Relaxed structures from a DFT study of gaseous RuCl2(OH); name: dichloro(hydroxo)ruthenium

They can include metastable forms and fragments. An ion may have rearranged or come apart. Learned potentials proposed many of the starting structures.

The neutral form of RuCl2(OH) (2 Cl, 1 H, 1 O and 1 Ru atoms, quartet), relaxed in ωB97X-D3(BJ):
5
pbc="F F F"
Ru -0.461 0.266 -0.136
Cl -2.494 1.161 -0.001
Cl 0.685 0.582 1.713
O 0.717 -0.871 -0.988
H 1.553 -1.137 -0.589

The cation of RuCl2(OH) (2 Cl, 1 H, 1 O and 1 Ru atoms, charge +1, triplet), relaxed in ωB97X-D3(BJ):
5
pbc="F F F"
Ru -0.085 0.521 0.09
Cl -2.178 0.653 -0.041
Cl 0.642 0.753 2.048
O 0.802 -0.476 -1.06
H 0.819 -1.451 -1.037

The anion of RuCl2(OH) (2 Cl, 1 H, 1 O and 1 Ru atoms, charge -1, quintet), relaxed in ωB97X-D3(BJ):
5
pbc="F F F"
Ru -0.379 0.247 0.136
Cl -2.567 1.112 -0.037
Cl 0.988 0.762 2.02
O 0.531 -0.94 -1.184
H 1.427 -1.181 -0.935
